Relaxed structures from a DFT study of an O vacancy near the interface of amorphous Al2O3 on amorphous InGaZnO4

They can include metastable forms and reference structures, such as a clean host or a free molecule. Learned potentials proposed many of the starting structures, and made any amorphous part.

A periodic cell (Al52Ga20In20O157Zn20), relaxed in r2SCAN:
269
Lattice="11 0 0 0 11 0 0 0 25.6374" pbc="T T T"
O 0.438 9.946 0.065
Ga 8.379 3.751 0.174
O 7.459 9.521 0.216
In 2.591 3.914 0.491
O 5.705 7.141 0.595
Zn 3.568 0.534 0.706
Zn 7.06 0.261 0.845
In 9.363 8.851 0.857
O 9.062 5.327 1.002
O 1.372 7.733 0.961
Ga 5.696 5.261 1.069
In 3.615 7.5 1.085
O 5.788 3.211 1.167
O 3.84 5.376 1.326
In 0.032 6.13 1.268
O 9.02 2.682 1.574
Zn 10.937 2.876 1.583
O 3.298 9.79 1.598
O 0.337 0.934 1.659
O 3.051 2.193 1.666
Zn 1.395 9.692 1.795
O 0.909 4.404 2.228
O 5.755 0.286 2.381
O 8.702 10.547 2.358
Ga 5.764 2.12 2.579
O 9.6 7.436 2.615
O 6.415 5.549 2.849
Zn 8.461 5.748 2.87
Ga 10.271 0.255 2.985
O 4.32 7.696 3.085
Ga 2.823 2.026 3.463
Zn 8.836 2.868 3.484
O 0.345 9.71 3.452
In 4.243 9.878 3.494
O 1.071 6.726 3.592
O 7.145 2.071 3.804
O 4.575 2.692 3.903
Zn 4.995 4.703 3.971
Ga 1.343 4.875 3.978
Ga 10.712 7.955 3.977
In 7.355 10.9 4.118
O 2.87 0.352 4.157
O 9.33 4.54 4.248
Zn 2.88 7.117 4.261
In 6.048 7.328 4.309
O 10.081 1.432 4.404
O 1.65 3.01 4.431
O 5.988 9.392 4.495
O 3.206 5.196 4.554
Zn 1.541 10.178 4.996
O 7.891 6.905 5.105
O 2.916 8.829 5.113
Ga 5.7 2.42 5.504
O 6.163 4.226 5.529
O 8.755 10.039 5.454
Zn 0.097 2.982 5.654
O 10.674 8.126 5.776
O 6.59 0.897 5.938
O 0.846 4.946 5.879
In 8.275 4.986 5.964
O 5.021 6.83 6.121
In 9.742 0.562 6.414
In 2.782 4.046 6.373
O 4.123 2.32 6.589
In 8.675 8.24 6.62
O 0.809 10.765 6.71
Zn 0.29 6.545 6.77
In 3.852 8.308 6.926
O 9.684 2.641 6.966
Zn 2.698 0.941 7.094
O 1.464 2.548 7.189
O 4.12 10.41 7.3
Zn 5.633 5.406 7.364
O 9.422 6.297 7.413
O 1.736 7.702 7.621
In 6.336 10.826 7.661
O 7.411 4.444 7.795
O 7.045 8.831 7.826
Ga 0.802 9.315 7.883
O 3.987 4.512 8.018
O 8.435 0.425 8.103
In 8.072 2.553 8.478
Ga 4.397 2.72 8.544
O 6.063 1.88 8.634
O 10.104 9.048 8.612
In 0.245 3.052 8.821
Zn 8.524 5.515 9.027
O 4.175 8.345 9.043
O 3.303 1.185 9.126
Ga 3.854 10.243 9.207
O 5.914 6.126 9.262
O 1.931 9.786 9.345
O 10.935 1.131 9.58
O 9.42 3.792 9.62
Zn 2.256 7.631 9.585
In 6.284 8.158 9.662
O 5.671 10.405 9.811
In 9.346 10.905 9.937
O 1.721 3.899 9.998
Ga 9.985 7.894 10.127
Zn 1.631 0.522 10.156
O 8.318 7.062 10.23
Ga 4.698 5.29 10.341
O 4.556 3.423 10.37
O 0.496 6.933 10.376
Zn 6.1 1.276 10.546
O 8.057 1.476 10.57
O 3.207 6.424 10.764
Ga 2.903 2.998 11.181
O 9.768 9.373 11.285
In 1.259 5.346 11.577
O 2.188 1.409 11.733
In 9.177 2.823 11.691
O 3.385 9.377 11.836
O 5.446 5.936 12.014
Zn 7.534 6.268 11.965
Ga 4.229 7.52 11.979
O 5.898 8.496 11.955
O 5.232 1.234 12.241
O 10.943 3.712 12.158
O 8.133 4.521 12.391
Zn 5.017 10.338 12.375
O 2.87 4.24 12.513
O 10.148 1.133 12.808
Ga 0.971 1.304 13.098
Ga 9.809 8.931 13.079
O 8.312 7.746 13.2
Ga 2.297 9.143 13.334
Zn 4.365 4.905 13.439
O 0.567 8.274 13.403
O 3.273 7.363 13.515
Ga 5.942 2.045 13.693
O 0.648 5.582 13.659
O 7.798 2.195 13.793
Ga 6.705 8.442 13.761
Al 0.003 3.991 13.906
O 1.525 10.77 13.947
O 5.882 3.848 14.021
Al 7.766 4.068 14.059
O 6.27 10.199 14.059
O 1.011 2.624 14.356
Al 0.686 6.977 14.634
O 9.497 9.934 14.565
In 9.32 1.071 14.804
O 9.482 3.871 14.84
O 7.473 5.591 15.026
O 3.116 9.244 15.114
O 5.757 7.622 15.222
Al 3.671 7.52 15.328
O 5.333 1.456 15.382
O 4.152 5.705 15.354
O 10.23 7.233 15.572
Al 1.948 10.443 15.689
Al 6.208 10.937 15.664
Al 5.85 5.688 15.843
O 1.997 6.78 15.753
O 3.078 3.414 15.864
Al 8.678 6.476 16.026
Al 9.843 8.969 16.017
Al 1.393 2.546 16.125
Al 2.49 5.067 16.124
O 7.85 0.293 16.233
O 2.229 1.016 16.327
O 10.536 1.9 16.447
Al 4.608 2.764 16.425
O 0.701 4.281 16.397
O 8.217 8.232 16.354
O 0.453 9.674 16.404
Al 9.854 3.602 16.7
O 5.771 4.098 16.795
O 5.554 9.764 16.792
Al 6.537 8.226 16.927
O 8.093 2.796 17.227
O 8.932 5.151 17.188
O 3.987 7.692 17.285
O 6.656 6.398 17.38
Al 7.32 4.311 17.637
O 2.72 10.165 17.697
Al 7.927 1.148 17.783
Al 4.204 9.341 17.835
O 4.291 1.915 17.928
O 2.603 5.243 17.887
O 1.533 2.556 18.13
Al 0.973 9.584 18.122
Al 2.625 1.049 18.171
Al 2.772 6.908 18.337
Al 1.15 4.339 18.532
O 10.271 3.501 18.593
O 1.387 7.941 18.572
O 10.211 9.088 18.633
O 6.506 0.532 18.657
Al 10.899 1.813 18.749
O 6.798 8.516 18.704
O 9.341 0.819 18.786
O 0.876 0.213 18.886
O 0.105 5.739 18.928
Al 7.239 6.802 19.136
Al 10.712 7.428 19.314
O 7.512 4.707 19.357
Al 9.474 5.038 19.353
O 8.957 6.825 19.4
Al 5.109 1.482 19.458
O 4.593 9.356 19.611
Al 9.509 10.312 19.694
Al 6.423 9.969 19.786
O 3.374 0.843 19.905
O 3.505 6.777 19.941
O 1.897 4.272 20.292
O 5.981 6.384 20.32
O 5.973 2.798 20.411
O 0.452 1.929 20.541
O 8.018 10.194 20.54
Al 4.891 7.768 20.699
Al 0.997 0.211 20.773
Al 6.146 4.626 20.756
O 2.065 9.752 20.841
O 5.608 0.332 20.907
Al 2.978 5.479 21.008
O 0.146 7.474 21.031
Al 3.772 10.407 20.987
O 10.462 10.391 21.13
O 9.732 4.796 21.151
O 6.254 8.755 21.427
Al 1.341 3.079 21.469
O 4.399 4.561 21.588
Al 6.538 1.674 21.746
Al 1.708 8.17 21.743
Al 0.131 5.856 21.98
O 3.692 8.355 21.955
O 1.953 6.346 22.149
Al 7.626 9.563 22.138
O 8.23 2.203 22.219
O 7.168 4.773 22.287
O 2.732 2.465 22.448
Al 8.759 3.942 22.361
O 1.059 0.418 22.595
O 0.596 4.1 22.666
O 3.908 10.947 22.788
Al 4.165 3.385 22.898
Al 10.653 10.217 22.9
O 9.095 9.077 23.003
O 7.086 0.08 23.088
O 5.612 2.362 23.109
Al 2.526 0.909 23.312
O 0.825 8.823 23.281
O 10.257 6.24 23.471
O 5.072 6.417 23.491
Al 4.256 7.914 23.546
Al 6.611 5.721 23.693
Al 8.423 1.269 23.768
Al 5.378 10.837 23.793
Al 9.306 7.571 23.938
O 9.951 0.464 24.139
O 9.286 3.779 24.094
O 5.455 9.109 24.144
O 7.599 7.141 24.16
Al 0.059 4.11 24.318
O 4.082 3.488 24.662
O 3.033 8.134 24.751
O 2.197 0.72 24.983
Al 5.718 2.629 25.032
Al 1.348 8.576 24.954
O 7.517 1.942 25.142
O 6.695 4.583 25.091
Al 6.566 8.211 25.183
O 5.209 0.815 25.258
O 0.442 2.634 25.28
O 1.078 5.159 25.304
Al 0.434 0.798 25.421

A periodic cell (Al52Ga20In20O157Zn20, charge +1, net moment 1 μB), relaxed in r2SCAN:
269
Lattice="11 0 0 0 11 0 0 0 25.6374" pbc="T T T"
O 0.231 9.825 0.125
Ga 8.397 3.787 0.166
O 7.529 9.525 0.225
In 2.635 3.919 0.529
O 5.742 7.159 0.608
Zn 6.81 0.231 0.694
Zn 3.581 0.492 0.724
O 1.343 7.694 0.909
O 9.078 5.39 0.959
Ga 5.713 5.271 1.098
In 3.639 7.523 1.085
In 9.337 9.019 1.12
O 5.787 3.216 1.174
O 3.855 5.409 1.33
In 0.079 6.061 1.275
O 9.047 2.733 1.545
O 3.014 2.16 1.637
Zn 10.972 2.806 1.576
O 3.279 9.71 1.583
O 0.334 0.856 1.659
Zn 1.396 9.643 1.8
O 5.516 0.32 2.159
O 0.931 4.34 2.231
Ga 5.789 2.082 2.567
O 9.68 7.445 2.574
O 8.803 10.478 2.602
Zn 8.477 5.728 2.831
O 6.441 5.553 2.861
Ga 10.386 0.257 3.115
O 4.398 7.704 3.093
Ga 2.885 1.985 3.449
Zn 8.827 2.828 3.469
O 0.427 9.667 3.491
In 4.348 9.878 3.452
O 1.14 6.671 3.55
O 7.16 1.926 3.781
O 4.619 2.669 3.897
Zn 5.036 4.698 4.018
Ga 1.361 4.81 3.986
Ga 10.801 7.895 3.981
O 2.933 0.299 4.117
O 9.276 4.535 4.196
Zn 2.955 7.083 4.269
In 6.138 7.372 4.31
O 10.076 1.498 4.399
O 1.706 2.942 4.428
O 6.161 9.457 4.38
In 7.623 10.923 4.424
O 3.222 5.161 4.56
Zn 1.653 10.108 5.005
O 7.982 6.957 5.107
O 3.041 8.782 5.145
Ga 5.725 2.364 5.523
O 6.209 4.164 5.523
Zn 0.091 2.743 5.628
O 0.804 4.824 5.843
O 10.773 8.04 5.768
O 8.96 10.135 5.821
In 8.288 5.005 5.939
O 6.693 0.931 6.091
O 5.121 6.777 6.095
In 2.76 3.947 6.329
O 4.125 2.24 6.557
In 8.781 8.213 6.714
Zn 0.339 6.436 6.753
O 1.006 10.653 6.758
In 3.974 8.238 6.96
In 9.959 0.388 7.135
Zn 2.759 0.831 7.087
O 9.721 2.51 7.106
O 1.469 2.455 7.174
Zn 5.646 5.333 7.368
O 9.468 6.227 7.4
O 4.224 10.33 7.37
O 1.86 7.528 7.601
O 7.446 4.432 7.78
O 7.031 8.777 7.821
Ga 0.928 9.127 7.833
In 6.384 10.806 7.802
O 3.967 4.456 7.969
O 10.195 8.906 8.449
O 8.365 0.36 8.526
In 8.03 2.555 8.531
Ga 4.343 2.678 8.515
O 6.017 1.886 8.653
In 0.231 3.05 8.767
Zn 8.541 5.522 9.018
O 3.291 1.129 9.092
O 4.228 8.258 9.091
O 10.874 0.982 9.279
O 5.926 6.042 9.278
O 1.966 9.677 9.339
Ga 3.87 10.15 9.274
O 9.453 3.833 9.644
Zn 2.267 7.518 9.587
In 6.325 8.092 9.66
Zn 1.586 0.481 9.974
O 1.644 3.891 10.013
O 5.637 10.404 9.953
Ga 9.995 7.944 10.063
O 8.324 7.083 10.209
O 4.491 3.378 10.371
Ga 4.694 5.243 10.359
O 0.471 6.924 10.379
In 9.314 0.231 10.497
Zn 5.962 1.424 10.575
O 7.893 1.786 10.692
O 3.184 6.341 10.794
Ga 2.832 2.982 11.178
O 9.747 9.363 11.27
O 2.075 1.371 11.585
In 1.193 5.325 11.611
In 9.14 3.083 11.703
O 3.422 9.331 11.783
O 5.41 5.886 12.033
Zn 7.497 6.381 11.979
Ga 4.225 7.477 11.975
O 5.931 8.415 11.983
Zn 5.089 10.305 12.238
O 5.153 1.225 12.283
O 10.97 3.649 12.309
O 10.064 1.013 12.431
O 8.112 4.675 12.479
O 2.794 4.158 12.572
Ga 0.859 1.247 12.928
Ga 9.813 8.941 13.074
O 8.317 7.785 13.254
Ga 2.309 9.14 13.272
Zn 4.331 4.842 13.433
O 0.559 8.294 13.383
O 3.244 7.37 13.501
O 0.561 5.617 13.635
Ga 5.949 2.012 13.693
O 7.815 2.208 13.759
Ga 6.694 8.46 13.8
O 1.504 10.765 13.834
O 5.866 3.817 14.035
Al 0.031 4.003 14.106
Al 7.716 4.097 14.096
O 6.285 10.22 14.053
O 0.694 2.338 14.372
O 9.523 10.025 14.534
Al 0.656 7.008 14.614
In 9.338 1.147 14.793
O 9.394 3.834 14.884
O 7.431 5.616 15.063
O 3.082 9.262 15.088
O 5.721 7.632 15.24
O 4.111 5.707 15.331
Al 3.626 7.533 15.31
O 5.34 1.466 15.393
O 10.206 7.291 15.561
Al 1.896 10.467 15.584
O 1.962 6.792 15.733
Al 6.21 10.948 15.663
O 3.037 3.392 15.774
Al 5.8 5.731 15.853
O 0.661 4.268 15.996
Al 8.66 6.523 16.01
Al 9.815 9.028 15.997
Al 1.354 2.519 16.082
Al 2.437 5.056 16.052
O 7.853 0.345 16.225
O 2.194 1.003 16.298
O 8.182 8.281 16.326
Al 4.585 2.791 16.386
O 0.437 9.712 16.366
O 10.491 1.923 16.578
Al 9.768 3.625 16.717
O 5.721 4.14 16.802
O 5.539 9.777 16.79
Al 6.516 8.244 16.933
O 8.93 5.214 17.195
O 8.05 2.868 17.262
O 3.947 7.695 17.268
O 6.636 6.417 17.404
Al 7.275 4.4 17.639
O 2.71 10.193 17.72
Al 7.891 1.201 17.774
O 2.482 5.231 17.827
Al 4.173 9.347 17.812
O 4.253 1.958 17.897
Al 2.603 1.072 18.132
O 1.519 2.622 18.053
Al 0.968 9.617 18.081
Al 2.718 6.899 18.298
O 1.361 7.968 18.549
O 6.465 0.572 18.632
Al 10.86 1.835 18.633
O 10.294 3.575 18.567
O 10.196 9.127 18.601
Al 1.165 4.33 18.69
O 6.776 8.541 18.706
O 0.85 0.255 18.833
O 9.294 0.87 18.789
O 0.133 5.763 19.018
Al 7.232 6.837 19.156
Al 10.71 7.476 19.323
Al 5.079 1.539 19.427
O 7.509 4.768 19.368
Al 9.467 5.089 19.361
O 8.958 6.873 19.401
O 4.567 9.386 19.598
Al 9.482 10.349 19.657
Al 6.388 10.013 19.754
O 3.34 0.907 19.883
O 3.486 6.765 19.897
O 1.956 4.243 20.338
O 5.968 6.423 20.341
O 5.962 2.846 20.384
O 0.453 1.978 20.47
O 7.989 10.221 20.502
Al 0.974 0.258 20.716
Al 4.857 7.801 20.674
Al 6.141 4.665 20.769
O 2.05 9.793 20.829
O 5.58 0.383 20.885
Al 3.743 10.472 20.936
Al 2.992 5.506 21.029
O 0.128 7.529 21.047
O 10.443 10.428 21.087
O 9.72 4.838 21.163
O 6.208 8.803 21.428
Al 1.345 3.044 21.495
O 4.402 4.591 21.621
Al 6.528 1.723 21.714
Al 1.701 8.205 21.739
O 3.659 8.324 21.95
Al 0.133 5.872 21.976
O 1.929 6.36 22.136
Al 7.593 9.61 22.095
O 8.226 2.222 22.209
O 7.175 4.797 22.297
Al 8.764 3.954 22.363
O 1.017 0.492 22.545
O 2.721 2.455 22.511
O 0.577 4.091 22.655
O 3.867 10.936 22.745
Al 10.641 10.263 22.849
Al 4.154 3.395 22.909
O 9.069 9.117 22.952
O 7.07 0.1 23.06
O 5.613 2.396 23.085
Al 2.484 0.867 23.334
O 0.817 8.89 23.281
O 10.293 6.301 23.475
O 5.082 6.448 23.529
Al 4.258 7.939 23.544
Al 6.606 5.726 23.707
Al 5.352 10.85 23.708
Al 8.404 1.278 23.758
Al 9.261 7.586 23.77
O 9.926 0.447 24.123
O 9.307 3.78 24.094
O 7.614 7.154 24.159
O 5.469 9.138 24.159
Al 0.097 3.993 24.32
O 4.094 3.509 24.671
O 3.028 8.153 24.743
Al 1.34 8.586 24.944
O 2.127 0.469 24.983
Al 5.724 2.661 25.021
O 7.491 1.938 25.127
O 6.71 4.592 25.1
O 5.157 0.833 25.16
Al 6.588 8.223 25.184
O 0.458 2.524 25.256
O 1.082 5.07 25.301
Al 0.376 0.713 25.434

A periodic cell (Al52Ga20In20O157Zn20, charge +1, net moment 1 μB), relaxed in r2SCAN:
269
Lattice="11 0 0 0 11 0 0 0 25.6374" pbc="T T T"
O 0.249 9.835 0.112
Ga 8.406 3.789 0.174
O 7.539 9.506 0.177
In 2.627 3.921 0.507
O 5.747 7.161 0.621
Zn 3.529 0.521 0.696
Zn 6.93 0.233 0.76
O 1.346 7.708 0.928
O 9.072 5.387 0.995
In 9.354 9.005 1.039
Ga 5.711 5.269 1.081
In 3.637 7.517 1.069
O 5.762 3.204 1.17
O 3.855 5.401 1.305
In 0.071 6.075 1.291
O 0.324 0.871 1.646
O 3.011 2.168 1.65
O 9.072 2.731 1.551
Zn 10.994 2.827 1.56
O 3.283 9.763 1.58
Zn 1.393 9.676 1.799
O 0.951 4.355 2.228
O 5.746 0.271 2.353
O 8.735 10.56 2.42
Ga 5.802 2.107 2.58
O 9.625 7.49 2.56
O 6.421 5.539 2.851
Zn 8.459 5.768 2.872
Ga 10.31 0.262 3.053
O 4.32 7.688 3.075
Ga 2.84 2.014 3.463
Zn 8.865 2.878 3.469
O 1.059 6.693 3.544
O 0.365 9.697 3.46
In 4.245 9.862 3.485
O 7.196 2.038 3.771
O 4.594 2.667 3.892
Zn 5.007 4.687 3.985
Ga 1.355 4.846 3.985
Ga 10.731 7.942 3.972
O 2.861 0.325 4.114
In 7.36 10.9 4.144
O 9.338 4.562 4.221
Zn 2.877 7.099 4.245
In 6.046 7.319 4.316
O 10.113 1.459 4.428
O 1.675 2.991 4.449
O 3.212 5.187 4.545
O 5.999 9.383 4.47
Zn 1.564 10.166 5.022
O 7.915 6.903 5.063
O 2.922 8.805 5.104
Ga 5.67 2.412 5.533
O 6.176 4.201 5.518
O 8.778 10.054 5.463
Zn 0.111 2.973 5.679
O 10.675 8.106 5.758
O 6.561 0.888 5.928
O 0.849 4.947 5.87
In 8.288 4.979 5.957
O 5.028 6.821 6.121
In 2.776 4.048 6.386
In 9.751 0.571 6.452
O 4.097 2.314 6.592
In 8.679 8.24 6.616
O 0.818 10.762 6.717
Zn 0.292 6.543 6.782
In 3.854 8.3 6.93
O 9.66 2.656 6.958
Zn 2.675 0.942 7.131
O 1.448 2.56 7.212
O 4.105 10.404 7.301
Zn 5.64 5.412 7.384
O 9.419 6.296 7.401
O 1.734 7.705 7.619
In 6.329 10.825 7.666
O 7.409 4.458 7.787
O 7.036 8.823 7.806
Ga 0.805 9.319 7.906
O 3.991 4.513 8.014
O 8.421 0.429 8.114
In 8.062 2.565 8.484
O 6.055 1.887 8.625
Ga 4.388 2.725 8.558
O 10.099 9.046 8.603
In 0.239 3.064 8.854
Zn 8.519 5.526 9.027
O 4.177 8.339 9.043
O 3.301 1.184 9.132
Ga 3.853 10.235 9.213
O 5.917 6.124 9.276
O 1.932 9.784 9.358
O 10.937 1.115 9.539
O 9.409 3.801 9.625
Zn 2.256 7.623 9.587
In 6.289 8.16 9.662
O 5.674 10.406 9.799
O 1.725 3.911 10.007
In 9.336 10.921 9.956
Ga 9.984 7.903 10.129
Zn 1.626 0.522 10.165
O 8.316 7.073 10.226
O 4.553 3.428 10.377
Ga 4.703 5.295 10.364
O 0.493 6.936 10.371
Zn 6.091 1.277 10.544
O 8.046 1.494 10.569
O 3.207 6.427 10.771
Ga 2.901 3.007 11.194
O 9.766 9.382 11.285
In 1.256 5.356 11.587
O 2.174 1.42 11.733
In 9.153 2.837 11.71
O 3.384 9.386 11.831
O 5.443 5.945 12.029
Zn 7.533 6.284 11.97
Ga 4.227 7.53 11.982
O 5.897 8.504 11.952
O 5.223 1.241 12.237
O 10.93 3.721 12.156
O 8.122 4.538 12.401
Zn 5.008 10.345 12.389
O 2.864 4.247 12.524
O 10.133 1.134 12.799
Ga 0.955 1.312 13.095
Ga 9.804 8.944 13.083
O 8.308 7.756 13.203
Ga 2.29 9.15 13.326
Zn 4.357 4.914 13.449
O 0.559 8.28 13.399
O 3.263 7.373 13.513
Ga 5.934 2.054 13.689
O 0.643 5.589 13.664
O 7.792 2.207 13.785
Ga 6.7 8.448 13.763
Al 10.988 4.001 13.905
O 1.514 10.776 13.935
O 5.873 3.854 14.029
Al 7.753 4.08 14.067
O 6.26 10.205 14.058
O 0.984 2.627 14.359
Al 0.678 6.988 14.634
O 9.488 9.945 14.571
In 9.312 1.08 14.803
O 9.471 3.881 14.846
O 7.464 5.599 15.038
O 3.112 9.257 15.11
O 5.75 7.629 15.225
Al 3.66 7.531 15.325
O 5.321 1.464 15.376
O 4.14 5.717 15.355
O 10.223 7.244 15.572
Al 1.939 10.454 15.674
Al 6.195 10.946 15.66
Al 5.837 5.699 15.847
O 1.987 6.793 15.757
O 3.065 3.425 15.856
Al 8.675 6.486 16.026
Al 9.834 8.976 16.024
Al 1.384 2.557 16.122
Al 2.479 5.078 16.122
O 7.836 0.31 16.228
O 2.218 1.024 16.318
Al 4.598 2.777 16.415
O 0.69 4.291 16.404
O 8.207 8.238 16.359
O 0.452 9.678 16.391
O 10.525 1.909 16.464
Al 9.843 3.617 16.702
O 5.756 4.109 16.798
O 5.55 9.774 16.795
Al 6.527 8.23 16.926
O 8.081 2.819 17.226
O 8.929 5.17 17.2
O 3.978 7.701 17.284
O 6.643 6.402 17.391
Al 7.307 4.334 17.636
O 2.712 10.178 17.697
Al 7.91 1.169 17.772
Al 4.192 9.35 17.824
O 4.278 1.928 17.918
O 2.594 5.25 17.887
O 1.525 2.562 18.123
Al 0.967 9.587 18.106
Al 2.616 1.06 18.155
Al 2.763 6.915 18.332
Al 1.141 4.343 18.526
O 10.263 3.512 18.594
O 1.382 7.953 18.584
O 10.195 9.087 18.606
O 6.489 0.552 18.653
Al 10.884 1.817 18.716
O 6.783 8.523 18.708
O 9.324 0.828 18.772
O 0.858 0.212 18.871
O 0.104 5.745 18.949
Al 7.231 6.81 19.141
Al 10.705 7.437 19.317
Al 5.093 1.502 19.447
O 7.502 4.717 19.363
Al 9.467 5.047 19.35
O 8.949 6.835 19.417
O 4.58 9.37 19.608
Al 9.493 10.315 19.662
Al 6.404 9.989 19.759
O 3.358 0.865 19.899
O 3.502 6.778 19.936
O 1.903 4.264 20.294
O 5.978 6.395 20.339
O 5.961 2.811 20.411
O 0.439 1.93 20.521
O 8 10.211 20.517
Al 0.98 0.214 20.744
Al 4.878 7.78 20.688
Al 6.144 4.636 20.757
O 2.061 9.763 20.85
O 5.593 0.345 20.906
Al 2.982 5.476 21.003
O 0.137 7.482 21.041
Al 3.76 10.432 20.968
O 10.447 10.38 21.099
O 9.727 4.805 21.158
O 6.231 8.769 21.436
Al 1.345 3.059 21.456
O 4.396 4.565 21.613
Al 6.53 1.688 21.733
Al 1.709 8.17 21.736
Al 0.15 5.837 21.961
O 3.681 8.339 21.96
O 1.951 6.342 22.142
Al 7.597 9.598 22.107
O 8.224 2.202 22.223
O 7.168 4.769 22.296
Al 8.763 3.935 22.359
O 2.714 2.439 22.478
O 1.017 0.434 22.572
O 0.595 4.081 22.654
O 3.882 10.937 22.782
Al 4.152 3.364 22.897
Al 10.639 10.227 22.861
O 9.07 9.094 22.965
O 7.074 0.083 23.085
O 5.605 2.347 23.111
Al 2.482 0.867 23.321
O 0.803 8.84 23.285
O 10.295 6.251 23.465
Al 4.26 7.929 23.548
O 5.082 6.435 23.55
Al 6.605 5.703 23.701
Al 9.27 7.545 23.747
Al 8.403 1.266 23.77
Al 5.359 10.844 23.761
O 9.924 0.437 24.133
O 9.301 3.776 24.097
O 7.622 7.124 24.154
O 5.466 9.122 24.165
Al 0.089 4.029 24.31
O 4.082 3.471 24.664
O 3.028 8.152 24.748
Al 1.336 8.569 24.946
O 2.117 0.505 24.976
Al 5.718 2.629 25.036
O 7.501 1.927 25.149
O 6.712 4.582 25.109
O 5.183 0.799 25.248
O 0.461 2.55 25.247
Al 6.59 8.2 25.169
O 1.073 5.094 25.307
Al 0.364 0.733 25.414
